Relaxed structures from a DFT study of the hcp Ru(0001) / 7 B atoms per nm² / hcp Ru(0001) junction

They can include metastable forms and reference structures, such as a clean host or a free molecule. Learned potentials proposed many of the starting structures, and made any amorphous part.

The stack (B4Ru88), relaxed in r2SCAN under constraints:
92
Lattice="8.1127 0 0 -4.0563 7.0258 0 0 0 33" pbc="T T F"
Ru 0 1.561 6.5
Ru 2.704 1.561 6.5
Ru 5.408 1.561 6.5
Ru -1.352 3.903 6.5
Ru 1.352 3.903 6.5
Ru 4.056 3.903 6.5
Ru -2.704 6.245 6.5
Ru 0 6.245 6.5
Ru 2.704 6.245 6.5
Ru 0 0 8.631
Ru 2.704 0 8.631
Ru 5.408 0 8.631
Ru -1.352 2.342 8.631
Ru 1.352 2.342 8.631
Ru 4.056 2.342 8.631
Ru -2.704 4.684 8.631
Ru 0 4.684 8.631
Ru 2.704 4.684 8.631
Ru 4.057 3.905 10.745
Ru -2.705 6.245 10.742
Ru 2.705 6.244 10.746
Ru -0.003 1.554 10.76
Ru 2.706 1.559 10.764
Ru 5.406 1.557 10.761
Ru -1.354 3.901 10.756
Ru 1.354 3.905 10.753
Ru 0.002 6.246 10.755
Ru -1.344 2.349 12.878
Ru 1.335 2.35 12.874
Ru 4.058 2.352 12.9
Ru -2.694 4.691 12.887
Ru 0.001 4.667 12.876
Ru 2.695 4.686 12.894
Ru -4.053 7.024 12.907
Ru -1.358 7.005 12.887
Ru 1.358 7.02 12.914
Ru 2.701 1.531 14.979
Ru 5.376 1.544 14.982
Ru -0.008 1.564 15.038
Ru -1.361 3.897 15.035
Ru 1.334 3.912 15.041
Ru 4.035 3.931 15.007
Ru -2.684 6.258 15.048
Ru -0.002 6.275 14.974
Ru 2.69 6.261 15.052
B 3.38 2.697 16.628
Ru 0.031 0.02 17.186
Ru 4.089 0.723 17.178
Ru 6.762 2.336 17.172
Ru 1.318 2.357 17.187
Ru -2.697 4.683 17.172
Ru -0.017 4.685 17.18
Ru 2.665 4.697 17.19
B 1.948 6.82 17.2
B -1.603 6.482 17.508
B 4.714 2.699 17.79
Ru -0.004 1.556 19.337
Ru -1.362 3.888 19.347
Ru 1.339 3.895 19.335
Ru 2.68 6.242 19.321
Ru 2.714 1.533 19.365
Ru 5.403 1.511 19.398
Ru 4.046 3.922 19.378
Ru -2.731 6.233 19.356
Ru -0.033 6.253 19.38
Ru 1.33 2.331 21.5
Ru 4.035 2.329 21.483
Ru 6.758 2.331 21.512
Ru -0.021 4.654 21.508
Ru 2.67 4.671 21.506
Ru 5.396 4.665 21.501
Ru -1.375 7.013 21.473
Ru 1.334 6.991 21.498
Ru 4.031 7.022 21.503
Ru -0.019 1.544 23.611
Ru 2.685 1.544 23.611
Ru 5.39 1.544 23.611
Ru -1.371 3.886 23.611
Ru 1.333 3.886 23.611
Ru 4.037 3.886 23.611
Ru -2.723 6.228 23.611
Ru -0.019 6.228 23.611
Ru 2.685 6.228 23.611
Ru 1.333 2.325 25.742
Ru 4.037 2.325 25.742
Ru 6.742 2.325 25.742
Ru -0.019 4.667 25.742
Ru 2.685 4.667 25.742
Ru 5.39 4.667 25.742
Ru -1.371 7.009 25.742
Ru 1.333 7.009 25.742
Ru 4.037 7.009 25.742

The stack (B4Ru88), relaxed in r2SCAN under constraints:
92
Lattice="8.1127 0 0 -4.0563 7.0258 0 0 0 33" pbc="T T F"
Ru 0 1.561 6.5
Ru 2.704 1.561 6.5
Ru 5.408 1.561 6.5
Ru -1.352 3.903 6.5
Ru 1.352 3.903 6.5
Ru 4.056 3.903 6.5
Ru -2.704 6.245 6.5
Ru 0 6.245 6.5
Ru 2.704 6.245 6.5
Ru 0 0 8.631
Ru 2.704 0 8.631
Ru 5.408 0 8.631
Ru -1.352 2.342 8.631
Ru 1.352 2.342 8.631
Ru 4.056 2.342 8.631
Ru -2.704 4.684 8.631
Ru 0 4.684 8.631
Ru 2.704 4.684 8.631
Ru -0.016 1.549 10.744
Ru 2.717 1.549 10.73
Ru 5.395 1.554 10.734
Ru 4.056 3.894 10.742
Ru 0.004 6.249 10.742
Ru -2.698 6.255 10.737
Ru 2.699 6.258 10.736
Ru -1.351 3.909 10.768
Ru 1.353 3.906 10.759
Ru 1.33 2.314 12.844
Ru 0.011 0.013 12.921
Ru 5.421 0.001 12.907
Ru 4.064 2.336 12.895
Ru -1.337 2.367 12.86
Ru -2.704 4.694 12.884
Ru 0.002 4.655 12.877
Ru 2.739 4.695 12.866
Ru -1.334 7.02 12.904
B 2.017 3.5 14.453
B -1.923 3.839 14.724
B 0.144 0.934 15.048
Ru 2.725 1.546 15.07
Ru 5.426 1.567 15.061
Ru -0.008 3.06 15.064
Ru 4.084 3.887 15.07
Ru -2.646 6.219 15.055
Ru 0.02 6.272 15.056
Ru 2.72 6.276 15.052
B 1.349 4.656 15.615
Ru 0.033 0.013 17.19
Ru 2.729 0.003 17.203
Ru 5.435 0.017 17.2
Ru 4.075 2.34 17.208
Ru -2.656 4.666 17.193
Ru 2.745 4.71 17.235
Ru -1.299 2.352 17.267
Ru 1.346 2.354 17.259
Ru -0.002 4.668 17.264
Ru 0.023 1.544 19.328
Ru 1.386 3.899 19.34
Ru -2.678 6.232 19.335
Ru 2.726 6.245 19.349
Ru 2.739 1.55 19.363
Ru 5.419 1.544 19.366
Ru -1.347 3.89 19.354
Ru 4.093 3.889 19.355
Ru 0.024 6.255 19.366
Ru -1.324 2.334 21.486
Ru 1.374 2.336 21.481
Ru 4.079 2.336 21.486
Ru -2.678 4.679 21.499
Ru 0.024 4.674 21.479
Ru 2.732 4.678 21.497
Ru -4.03 7.018 21.495
Ru -1.334 7.018 21.481
Ru 1.38 7.018 21.489
Ru 0.025 1.554 23.611
Ru 2.729 1.554 23.611
Ru 5.434 1.554 23.611
Ru -1.327 3.896 23.611
Ru 1.377 3.896 23.611
Ru 4.081 3.896 23.611
Ru -2.679 6.238 23.611
Ru 0.025 6.238 23.611
Ru 2.729 6.238 23.611
Ru -1.327 2.335 25.741
Ru 1.377 2.335 25.741
Ru 4.081 2.335 25.741
Ru -2.679 4.677 25.741
Ru 0.025 4.677 25.741
Ru 2.729 4.677 25.741
Ru -4.031 7.019 25.741
Ru -1.327 7.019 25.741
Ru 1.377 7.019 25.741

The stack (B4Ru88), relaxed in r2SCAN under constraints:
92
Lattice="8.1127 0 0 -4.0563 7.0258 0 0 0 33" pbc="T T F"
Ru 0 1.561 6.5
Ru 2.704 1.561 6.5
Ru 5.408 1.561 6.5
Ru -1.352 3.903 6.5
Ru 1.352 3.903 6.5
Ru 4.056 3.903 6.5
Ru -2.704 6.245 6.5
Ru 0 6.245 6.5
Ru 2.704 6.245 6.5
Ru 0 0 8.631
Ru 2.704 0 8.631
Ru 5.408 0 8.631
Ru -1.352 2.342 8.631
Ru 1.352 2.342 8.631
Ru 4.056 2.342 8.631
Ru -2.704 4.684 8.631
Ru 0 4.684 8.631
Ru 2.704 4.684 8.631
Ru 5.409 1.563 10.745
Ru -1.352 3.902 10.746
Ru 4.057 3.903 10.742
Ru -0.002 1.563 10.753
Ru 2.707 1.559 10.756
Ru 1.35 3.904 10.755
Ru -2.701 6.237 10.76
Ru 0.003 6.241 10.76
Ru 2.703 6.242 10.763
Ru 0.018 0.008 12.874
Ru 2.697 0.006 12.878
Ru 5.408 0.01 12.9
Ru -1.342 2.344 12.895
Ru 1.352 2.325 12.877
Ru 4.047 2.349 12.886
Ru -0.004 4.678 12.914
Ru 2.711 4.663 12.886
Ru 5.406 4.682 12.907
Ru 0.019 1.57 15.041
Ru 2.713 1.555 15.036
Ru 5.431 1.589 15.007
Ru 1.356 3.933 14.974
Ru 4.038 3.916 15.046
Ru -2.695 6.247 15.039
Ru 0.034 6.228 14.982
Ru 2.71 6.213 14.979
Ru -1.336 3.919 15.053
B 6.084 0.353 16.625
Ru 0.035 0.014 17.187
Ru 1.369 2.342 17.181
Ru 4.048 2.341 17.172
Ru -1.313 2.353 17.19
B -0.6 4.481 17.208
Ru 5.377 4.703 17.186
Ru 1.317 5.407 17.178
Ru -1.352 7.019 17.173
B 2.941 4.13 17.526
B 4.755 0.358 17.792
Ru 2.715 1.545 19.348
Ru 0.013 1.552 19.335
Ru -1.329 3.899 19.323
Ru -2.7 6.238 19.337
Ru 5.419 1.58 19.38
Ru 1.384 3.909 19.381
Ru 4.083 3.89 19.358
Ru 0.005 6.194 19.398
Ru 2.694 6.216 19.364
Ru -1.317 2.328 21.508
Ru 1.373 2.311 21.509
Ru 4.068 2.323 21.503
Ru 0.018 4.648 21.5
Ru -2.679 4.679 21.505
Ru 2.728 4.671 21.474
Ru -4.034 7.014 21.501
Ru -1.349 7.014 21.513
Ru 1.373 7.012 21.484
Ru 0.02 1.543 23.612
Ru 2.724 1.543 23.612
Ru 5.428 1.543 23.612
Ru -1.332 3.885 23.612
Ru 1.372 3.885 23.612
Ru 4.076 3.885 23.612
Ru -2.685 6.227 23.612
Ru 0.02 6.227 23.612
Ru 2.724 6.227 23.612
Ru -1.332 2.324 25.743
Ru 1.372 2.324 25.743
Ru 4.076 2.324 25.743
Ru -2.685 4.666 25.743
Ru 0.02 4.666 25.743
Ru 2.724 4.666 25.743
Ru -4.037 7.008 25.743
Ru -1.332 7.008 25.743
Ru 1.372 7.008 25.743

The stack (B4Ru90), relaxed in r2SCAN under constraints:
94
Lattice="8.1127 0 0 -4.0563 7.0258 0 0 0 33" pbc="T T F"
Ru 0 1.561 6.5
Ru 2.704 1.561 6.5
Ru 5.408 1.561 6.5
Ru -1.352 3.903 6.5
Ru 1.352 3.903 6.5
Ru 4.056 3.903 6.5
Ru -2.704 6.245 6.5
Ru 0 6.245 6.5
Ru 2.704 6.245 6.5
Ru 0 0 8.631
Ru 2.704 0 8.631
Ru 5.408 0 8.631
Ru -1.352 2.342 8.631
Ru 1.352 2.342 8.631
Ru 4.056 2.342 8.631
Ru -2.704 4.684 8.631
Ru 0 4.684 8.631
Ru 2.704 4.684 8.631
Ru 2.706 1.563 10.742
Ru 5.407 1.564 10.742
Ru 4.055 3.902 10.742
Ru -0.001 1.565 10.751
Ru -1.352 3.903 10.756
Ru 1.352 3.906 10.756
Ru -2.702 6.246 10.751
Ru -0.002 6.247 10.756
Ru 2.702 6.245 10.751
Ru -0.001 0.002 12.886
Ru 2.711 0.011 12.911
Ru 5.402 0.008 12.865
Ru 1.36 2.345 12.865
Ru 4.055 2.344 12.919
Ru 6.748 2.344 12.911
Ru -0.001 4.686 12.908
Ru 2.708 4.675 12.911
Ru 5.404 4.676 12.866
Ru 2.792 1.526 15.045
Ru -0.045 1.599 14.989
Ru 5.396 1.66 15.045
Ru -1.27 3.86 15.034
Ru 3.977 3.851 15.044
Ru 1.349 4.002 15.034
Ru -0.083 6.2 15.036
Ru 2.696 6.193 14.989
Ru -2.654 6.268 14.988
B 0 0.004 16.288
B 5.362 0.004 16.288
B 1.374 2.387 16.288
B -2.682 4.647 16.288
Ru 3.973 0.834 17.54
Ru 5.405 3.032 17.542
Ru -0.08 3.183 17.532
Ru 2.787 3.174 17.542
Ru 1.34 5.374 17.531
Ru -1.264 5.508 17.531
Ru 1.403 0.766 17.587
Ru 6.752 0.841 17.587
Ru 4.012 5.435 17.587
Ru -0.001 0.007 19.69
Ru 5.402 0 19.711
Ru 4.055 2.348 19.668
Ru -1.349 2.359 19.665
Ru 1.348 2.357 19.71
Ru -2.697 4.689 19.711
Ru -0.002 4.69 19.657
Ru 2.691 4.689 19.665
Ru -1.346 7.023 19.665
Ru 1.353 0.788 21.825
Ru 4.054 0.787 21.82
Ru 6.758 0.789 21.826
Ru -0.002 3.131 21.834
Ru 2.704 3.13 21.82
Ru 5.408 3.128 21.82
Ru -1.351 5.471 21.834
Ru 1.35 5.469 21.834
Ru 4.055 5.469 21.825
Ru -0.001 0.007 23.945
Ru 2.703 0.007 23.945
Ru 5.407 0.007 23.945
Ru -1.353 2.349 23.945
Ru 1.351 2.349 23.945
Ru 4.055 2.349 23.945
Ru -2.705 4.691 23.945
Ru -0.001 4.691 23.945
Ru 2.703 4.691 23.945
Ru 1.351 0.788 26.076
Ru 4.055 0.788 26.076
Ru 6.76 0.788 26.076
Ru -0.001 3.13 26.076
Ru 2.703 3.13 26.076
Ru 5.407 3.13 26.076
Ru -1.353 5.472 26.076
Ru 1.351 5.472 26.076
Ru 4.055 5.472 26.076

The stack (B4Ru90), relaxed in r2SCAN under constraints:
94
Lattice="8.1127 0 0 -4.0563 7.0258 0 0 0 33" pbc="T T F"
Ru 0 1.561 6.5
Ru 2.704 1.561 6.5
Ru 5.408 1.561 6.5
Ru -1.352 3.903 6.5
Ru 1.352 3.903 6.5
Ru 4.056 3.903 6.5
Ru -2.704 6.245 6.5
Ru 0 6.245 6.5
Ru 2.704 6.245 6.5
Ru 0 0 8.631
Ru 2.704 0 8.631
Ru 5.408 0 8.631
Ru -1.352 2.342 8.631
Ru 1.352 2.342 8.631
Ru 4.056 2.342 8.631
Ru -2.704 4.684 8.631
Ru 0 4.684 8.631
Ru 2.704 4.684 8.631
Ru -0.002 1.563 10.736
Ru 2.705 1.562 10.741
Ru 1.353 3.904 10.746
Ru -2.703 6.246 10.741
Ru 2.705 6.246 10.747
Ru 5.408 1.565 10.759
Ru -1.355 3.903 10.759
Ru 4.057 3.904 10.755
Ru -0.004 6.248 10.765
Ru 2.69 0.009 12.908
Ru 5.411 0.007 12.873
Ru 1.357 2.341 12.882
Ru 6.751 2.348 12.91
Ru 4.053 2.354 12.9
Ru -0.005 4.679 12.874
Ru 2.718 4.677 12.892
Ru 5.397 4.682 12.901
Ru -4.053 7.024 12.881
Ru 2.782 1.536 15.024
Ru -0.037 1.586 14.989
Ru 5.394 1.669 15.044
Ru -1.451 3.864 15.043
Ru 1.414 3.928 14.984
Ru -2.641 6.195 15.025
Ru 2.717 6.183 14.985
Ru -0.055 6.279 14.986
Ru 4.073 3.899 15.17
B 5.399 0.033 16.285
B 1.394 2.347 16.294
B -0.032 4.679 16.284
B -4.037 6.994 16.293
Ru 5.402 3.127 17.408
Ru 2.814 3.162 17.535
Ru 4.081 5.358 17.534
Ru 1.417 0.748 17.591
Ru 4.003 0.832 17.553
Ru 6.758 0.843 17.593
Ru -0.052 3.099 17.594
Ru 1.4 5.44 17.589
Ru -1.419 5.491 17.553
Ru 5.415 0.003 19.697
Ru -1.356 2.35 19.685
Ru 1.367 2.347 19.704
Ru 4.078 2.344 19.677
Ru -2.691 4.672 19.678
Ru 0.005 4.686 19.696
Ru 2.724 4.679 19.668
Ru -4.049 7.019 19.705
Ru -1.328 7.017 19.67
Ru 1.366 0.778 21.813
Ru 4.066 0.781 21.837
Ru 6.77 0.78 21.831
Ru 0.01 3.122 21.831
Ru 2.717 3.123 21.819
Ru 5.418 3.122 21.823
Ru -1.343 5.464 21.837
Ru 1.364 5.463 21.842
Ru 4.067 5.461 21.819
Ru 0.01 0 23.947
Ru 2.715 0 23.947
Ru 5.419 0 23.947
Ru -1.342 2.342 23.947
Ru 1.363 2.342 23.947
Ru 4.067 2.342 23.947
Ru -2.694 4.684 23.947
Ru 0.01 4.684 23.947
Ru 2.715 4.684 23.947
Ru 1.363 0.781 26.078
Ru 4.067 0.781 26.078
Ru 6.771 0.781 26.078
Ru 0.01 3.123 26.078
Ru 2.715 3.123 26.078
Ru 5.419 3.123 26.078
Ru -1.342 5.465 26.078
Ru 1.363 5.465 26.078
Ru 4.067 5.465 26.078

The stack (B4Ru90), relaxed in r2SCAN under constraints:
94
Lattice="8.1127 0 0 -4.0563 7.0258 0 0 0 33" pbc="T T F"
Ru 0 1.561 6.5
Ru 2.704 1.561 6.5
Ru 5.408 1.561 6.5
Ru -1.352 3.903 6.5
Ru 1.352 3.903 6.5
Ru 4.056 3.903 6.5
Ru -2.704 6.245 6.5
Ru 0 6.245 6.5
Ru 2.704 6.245 6.5
Ru 0 0 8.631
Ru 2.704 0 8.631
Ru 5.408 0 8.631
Ru -1.352 2.342 8.631
Ru 1.352 2.342 8.631
Ru 4.056 2.342 8.631
Ru -2.704 4.684 8.631
Ru 0 4.684 8.631
Ru 2.704 4.684 8.631
Ru 5.409 1.562 10.742
Ru -1.351 3.904 10.729
Ru 4.056 3.906 10.745
Ru -2.706 6.245 10.745
Ru 0 6.245 10.742
Ru -0.003 1.563 10.755
Ru 2.704 1.562 10.757
Ru 1.35 3.907 10.755
Ru 2.701 6.248 10.776
Ru 5.409 0.001 12.895
Ru 8.098 0.005 12.89
Ru 1.339 2.35 12.869
Ru 4.066 2.344 12.884
Ru 6.758 2.344 12.908
Ru -2.7 4.682 12.881
Ru -0.002 4.687 12.909
Ru 2.693 4.694 12.889
Ru -1.348 7.016 12.885
Ru -0.095 1.509 15.039
Ru 5.502 1.506 15.032
Ru 2.702 1.564 14.968
Ru -1.275 3.861 15.028
Ru 4.009 3.947 14.98
Ru 1.352 4.014 15.039
Ru 0.097 6.196 15.032
Ru -2.763 6.267 14.98
Ru 2.693 6.255 15.212
B 4.105 2.341 16.28
B 1.296 2.376 16.272
B -2.692 4.68 16.297
B -1.324 6.987 16.28
Ru 6.784 0.742 17.414
Ru 1.4 5.467 17.416
Ru 3.973 5.515 17.53
Ru 4.147 0.731 17.583
Ru 1.306 0.752 17.575
Ru 5.491 3.076 17.6
Ru -0.05 3.154 17.565
Ru 2.709 3.181 17.576
Ru -1.267 5.421 17.6
Ru -1.315 2.314 19.687
Ru 1.373 2.334 19.694
Ru 4.076 2.33 19.686
Ru -2.689 4.68 19.7
Ru 0.046 4.672 19.687
Ru 2.724 4.688 19.67
Ru -4.047 7.013 19.669
Ru -1.328 7.022 19.685
Ru 1.396 7.005 19.679
Ru 1.375 0.77 21.838
Ru 4.081 0.77 21.825
Ru 6.785 0.769 21.819
Ru 0.024 3.113 21.824
Ru 2.728 3.114 21.838
Ru 5.431 3.112 21.812
Ru -1.328 5.456 21.811
Ru 1.378 5.455 21.819
Ru 4.078 5.456 21.831
Ru -1.329 2.333 23.943
Ru 1.375 2.333 23.943
Ru 4.08 2.333 23.943
Ru -2.681 4.675 23.943
Ru 0.023 4.675 23.943
Ru 2.727 4.675 23.943
Ru -4.033 7.017 23.943
Ru -1.329 7.017 23.943
Ru 1.375 7.017 23.943
Ru 1.375 0.772 26.074
Ru 4.08 0.772 26.074
Ru 6.784 0.772 26.074
Ru 0.023 3.114 26.074
Ru 2.727 3.114 26.074
Ru 5.432 3.114 26.074
Ru -1.329 5.456 26.074
Ru 1.375 5.456 26.074
Ru 4.08 5.456 26.074

The stack (B4Ru89), relaxed in r2SCAN under constraints:
93
Lattice="8.1127 0 0 -4.0563 7.0258 0 0 0 33" pbc="T T F"
Ru 0 1.561 6.5
Ru 2.704 1.561 6.5
Ru 5.408 1.561 6.5
Ru -1.352 3.903 6.5
Ru 1.352 3.903 6.5
Ru 4.056 3.903 6.5
Ru -2.704 6.245 6.5
Ru 0 6.245 6.5
Ru 2.704 6.245 6.5
Ru 0 0 8.631
Ru 2.704 0 8.631
Ru 5.408 0 8.631
Ru -1.352 2.342 8.631
Ru 1.352 2.342 8.631
Ru 4.056 2.342 8.631
Ru -2.704 4.684 8.631
Ru 0 4.684 8.631
Ru 2.704 4.684 8.631
Ru 5.417 1.548 10.73
Ru -0.011 1.568 10.74
Ru -1.337 3.901 10.73
Ru 4.033 3.916 10.727
Ru 0.026 6.229 10.734
Ru 2.693 1.561 10.751
Ru 1.35 3.907 10.766
Ru 2.699 6.244 10.767
Ru -2.71 6.254 10.751
Ru 4.065 2.375 12.822
Ru 5.385 4.661 12.823
Ru -1.333 7.014 12.795
Ru 0.001 0.024 12.941
Ru 5.388 0.009 12.93
Ru 1.333 2.331 12.941
Ru 6.719 2.367 12.908
Ru -0.016 4.698 12.93
Ru 2.688 4.695 12.946
B 2.793 2.363 14.494
B 4.759 5.767 14.496
Ru 5.347 1.607 15.046
Ru -1.423 3.932 15.049
Ru 1.69 0.587 15.07
Ru 1.31 3.938 15.127
Ru 0.008 6.24 15.127
Ru 2.654 6.263 15.127
Ru -0.309 1.739 15.157
Ru 4.005 3.931 15.176
B 3.44 1.292 15.84
B -2.099 5.745 15.839
Ru 0.029 0.012 17.26
Ru 5.417 0.012 17.3
Ru 1.357 2.314 17.258
Ru 6.721 2.367 17.346
Ru -0.004 4.675 17.299
Ru 2.688 4.696 17.283
Ru 4.098 2.387 17.43
Ru 5.392 4.629 17.429
Ru -1.307 7.003 17.407
Ru 0.01 1.556 19.409
Ru 1.354 3.902 19.432
Ru 2.706 6.244 19.433
Ru 5.424 1.548 19.485
Ru 2.697 1.573 19.479
Ru -1.332 3.897 19.484
Ru 4.024 3.922 19.529
Ru -2.717 6.246 19.48
Ru 0.038 6.223 19.495
Ru 0.002 0.007 21.6
Ru -1.34 2.336 21.614
Ru 1.348 2.339 21.6
Ru 4.061 2.341 21.616
Ru -2.7 4.682 21.616
Ru 0.009 4.677 21.614
Ru 2.697 4.689 21.612
Ru -1.348 7.025 21.605
Ru 1.364 7.024 21.614
Ru 0.005 1.56 23.73
Ru 2.709 1.56 23.73
Ru 5.414 1.56 23.73
Ru -1.347 3.901 23.73
Ru 1.357 3.901 23.73
Ru 4.062 3.901 23.73
Ru -2.699 6.243 23.73
Ru 0.005 6.243 23.73
Ru 2.709 6.243 23.73
Ru -1.347 2.34 25.861
Ru 1.357 2.34 25.861
Ru 4.062 2.34 25.861
Ru -2.699 4.682 25.861
Ru 0.005 4.682 25.861
Ru 2.709 4.682 25.861
Ru -4.051 7.024 25.861
Ru -1.347 7.024 25.861
Ru 1.357 7.024 25.861

The stack (B4Ru88), relaxed in r2SCAN under constraints:
92
Lattice="8.1127 0 0 -4.0563 7.0258 0 0 0 33" pbc="T T F"
Ru 0 1.561 6.5
Ru 2.704 1.561 6.5
Ru 5.408 1.561 6.5
Ru -1.352 3.903 6.5
Ru 1.352 3.903 6.5
Ru 4.056 3.903 6.5
Ru -2.704 6.245 6.5
Ru 0 6.245 6.5
Ru 2.704 6.245 6.5
Ru 0 0 8.631
Ru 2.704 0 8.631
Ru 5.408 0 8.631
Ru -1.352 2.342 8.631
Ru 1.352 2.342 8.631
Ru 4.056 2.342 8.631
Ru -2.704 4.684 8.631
Ru 0 4.684 8.631
Ru 2.704 4.684 8.631
Ru -1.356 3.91 10.741
Ru 1.358 3.91 10.748
Ru -2.709 6.248 10.748
Ru 0.001 6.246 10.748
Ru -0.001 1.553 10.752
Ru 2.708 1.552 10.755
Ru 5.404 1.551 10.752
Ru 4.053 3.909 10.751
Ru 2.702 6.246 10.754
Ru 6.748 2.359 12.844
Ru 4.053 2.346 12.883
Ru 1.376 2.357 12.858
Ru 0.006 4.677 12.879
Ru 2.705 4.701 12.9
Ru 5.399 4.692 12.896
Ru -1.365 7.01 12.906
Ru 1.364 7.015 12.938
Ru 4.04 7.015 12.928
Ru 0.013 1.623 14.914
Ru 2.714 1.537 15.002
Ru 5.38 1.57 14.989
Ru -1.353 3.893 15.015
Ru 1.372 3.892 15.028
Ru 4.053 3.9 15.027
Ru -0.006 6.212 15.021
Ru -2.724 6.247 15.073
Ru 2.663 6.319 15.185
B 0.14 0.516 16.653
B 4.973 0.216 16.808
Ru -1.289 2.298 17.106
Ru 1.402 2.266 17.137
Ru 4.04 2.286 17.137
Ru 0.006 4.563 17.161
Ru 2.719 4.566 17.19
Ru 5.448 4.559 17.159
Ru -1.276 6.971 17.157
B 6.681 0.041 17.447
B 4.148 6.19 17.719
Ru 5.473 1.279 19.133
Ru 0.058 1.341 19.26
Ru 2.754 1.398 19.296
Ru -1.314 3.721 19.299
Ru 1.386 3.733 19.303
Ru 4.106 3.721 19.304
Ru 0.042 6.071 19.31
Ru -2.612 6.046 19.35
Ru 2.748 6.024 19.389
Ru 1.392 2.142 21.416
Ru 4.12 2.144 21.425
Ru 6.807 2.128 21.404
Ru 0.046 4.491 21.436
Ru 5.462 4.478 21.448
Ru 1.393 6.836 21.43
Ru 4.116 6.836 21.447
Ru 2.753 4.466 21.479
Ru -1.28 6.847 21.463
Ru 0.053 1.361 23.556
Ru 2.757 1.361 23.556
Ru 5.461 1.361 23.556
Ru -1.299 3.703 23.556
Ru 1.405 3.703 23.556
Ru 4.109 3.703 23.556
Ru -2.651 6.045 23.556
Ru 0.053 6.045 23.556
Ru 2.757 6.045 23.556
Ru 1.405 2.142 25.686
Ru 4.109 2.142 25.686
Ru 6.814 2.142 25.686
Ru 0.053 4.484 25.686
Ru 2.757 4.484 25.686
Ru 5.461 4.484 25.686
Ru -1.299 6.826 25.686
Ru 1.405 6.826 25.686
Ru 4.109 6.826 25.686

The stack (B4Ru88), relaxed in r2SCAN under constraints:
92
Lattice="8.1127 0 0 -4.0563 7.0258 0 0 0 33" pbc="T T F"
Ru 0 1.561 6.5
Ru 2.704 1.561 6.5
Ru 5.408 1.561 6.5
Ru -1.352 3.903 6.5
Ru 1.352 3.903 6.5
Ru 4.056 3.903 6.5
Ru -2.704 6.245 6.5
Ru 0 6.245 6.5
Ru 2.704 6.245 6.5
Ru 0 0 8.631
Ru 2.704 0 8.631
Ru 5.408 0 8.631
Ru -1.352 2.342 8.631
Ru 1.352 2.342 8.631
Ru 4.056 2.342 8.631
Ru -2.704 4.684 8.631
Ru 0 4.684 8.631
Ru 2.704 4.684 8.631
Ru -1.352 3.908 10.737
Ru -2.708 6.245 10.746
Ru 0.004 6.245 10.747
Ru 2.704 6.246 10.748
Ru 0.002 1.551 10.754
Ru 2.704 1.551 10.756
Ru 5.407 1.551 10.754
Ru 1.357 3.907 10.753
Ru 4.051 3.907 10.753
Ru -1.352 2.358 12.848
Ru 1.367 2.349 12.87
Ru 4.042 2.349 12.87
Ru 0.004 4.677 12.882
Ru 2.704 4.704 12.925
Ru 5.404 4.677 12.882
Ru -1.353 7.004 12.91
Ru 1.364 7.015 12.928
Ru 4.044 7.015 12.927
Ru 2.704 1.526 15.004
Ru 0.015 1.576 14.967
Ru 5.393 1.575 14.968
Ru -1.352 3.888 15.015
Ru 1.365 3.893 15.031
Ru 4.043 3.893 15.031
Ru -2.711 6.217 15.04
Ru 0.005 6.217 15.04
Ru 2.704 6.306 15.117
B 0.427 0.449 16.733
B 4.975 0.445 16.733
Ru 1.398 2.281 17.133
Ru 4.011 2.28 17.133
Ru 6.761 2.259 17.082
Ru -1.354 6.945 17.149
Ru -0.023 4.524 17.172
Ru 5.431 4.524 17.172
Ru 2.705 4.622 17.192
B 1.362 6.236 17.802
B 4.051 6.236 17.801
Ru -0.004 1.21 19.113
Ru 5.414 1.209 19.113
Ru 2.705 1.341 19.305
Ru -1.352 3.632 19.299
Ru 1.348 3.662 19.316
Ru 4.061 3.662 19.316
Ru 2.705 5.936 19.437
Ru -2.654 5.966 19.379
Ru -0.049 5.967 19.378
Ru 6.761 2.04 21.386
Ru 1.338 2.072 21.421
Ru 4.071 2.072 21.421
Ru -0.009 4.403 21.462
Ru 2.705 4.401 21.491
Ru 5.418 4.403 21.463
Ru -1.352 6.794 21.498
Ru 1.339 6.778 21.466
Ru 4.071 6.779 21.466
Ru 0 1.292 23.571
Ru 2.704 1.292 23.571
Ru 5.409 1.292 23.571
Ru -1.352 3.634 23.571
Ru 1.352 3.634 23.571
Ru 4.057 3.634 23.571
Ru -2.704 5.976 23.571
Ru 0 5.976 23.571
Ru 2.704 5.976 23.571
Ru 1.352 2.073 25.702
Ru 4.057 2.073 25.702
Ru 6.761 2.073 25.702
Ru 0 4.415 25.702
Ru 2.705 4.415 25.702
Ru 5.409 4.415 25.702
Ru -1.352 6.757 25.702
Ru 1.352 6.757 25.702
Ru 4.057 6.757 25.702
